Y2FeCo3 (R-3m)

The starting structure is a guess, made by putting other elements into another crystal's structure, and relaxing or resizing it with learned potentials.

Method
VASP relaxed the cell in PBEsol, with PBE PAW potentials (Fe, Co, Y_sv), a 500 eV cutoff, Gaussian smearing of 0.1 eV. A copy was also relaxed with the machine-learned potential PET-OMat-S and MS2 (VASP).

Computing times, on virtual CPUs of a shared Intel Xeon server
Method | k-points | One run
PBEsol (VASP) | 9×9×9 | not given
MS2 (VASP) | 9×9×9 | not given
PET-OMat-S | n/a | under 1 s on 1 CPU
PBEsol+DMFT (w2dynamics) | 10×10×10 | 12 min on 8 CPUs
One run is the wall time to compute the 6-atom cell from scratch, at fixed geometry with those k-points, plus any analysis of its bands, orbitals and charges, which differs between methods. DMFT's k-points and times are for primitive cells, which can have fewer atoms, and one run covers its bands and all the iterations of its loop.

The anisotropy is the energy with the spins across an axis, as a mean over such directions, less that with them along it. Here that axis is the crystal's main axis of symmetry. It is the spin-orbit part alone, with no dipolar or shape energy, for a perfectly ordered crystal at 0 K, from the magnetic force theorem on a finer k-mesh than the one listed (in the first method, 16×16×16). In tests on 17 metals, PBEsol gave the measured sign for 16, but came within a factor of two for only 10. The spins were started parallel, and another order may lie lower.

Structure
Trigonal, R-3m (No. 166, hexagonal axes), with a = 5.111 Å, c = 11.779 Å
Fe 3a (0, 0, 0)
Co 9d (0, 1/2, 1/2)
Y 6c (0, 0, 0.3732)

Properties
Formation energy (eV/atom): PBEsol gives −0.182, PET-OMat-S gives −0.165, MS2 gives −0.179
Spin moment per atom (μB): PBEsol gives 0.73, MS2 gives 0.78
Volume per atom (Å³): PBEsol gives 14.80, PET-OMat-S gives 15.44, MS2 gives 15.34
Magnetocrystalline anisotropy (positive for an easy axis), in meV/atom: PBEsol gives −0.116
Magnetocrystalline anisotropy per volume (positive for an easy axis), in MJ/m³: PBEsol gives −1.26

It has no band gap in PBEsol, and the states at the Fermi level are mainly Co d. Dynamical mean-field theory (PBEsol+DMFT in w2dynamics; U = 7.3 eV and J = 0.88 eV on Co d; U = 6.6 eV and J = 0.82 eV on Fe d) describes the paramagnet at 600 K. Such results depend on U and J. The paramagnet is a bad metal, in which d electrons of Fe scatter too strongly to form quasiparticles, so it has no mass enhancement. It has unscreened d moments of up to 1.6 μB.

Stability
At 0 K, PET-OMat-S finds no imaginary vibration in a supercell of 48 atoms.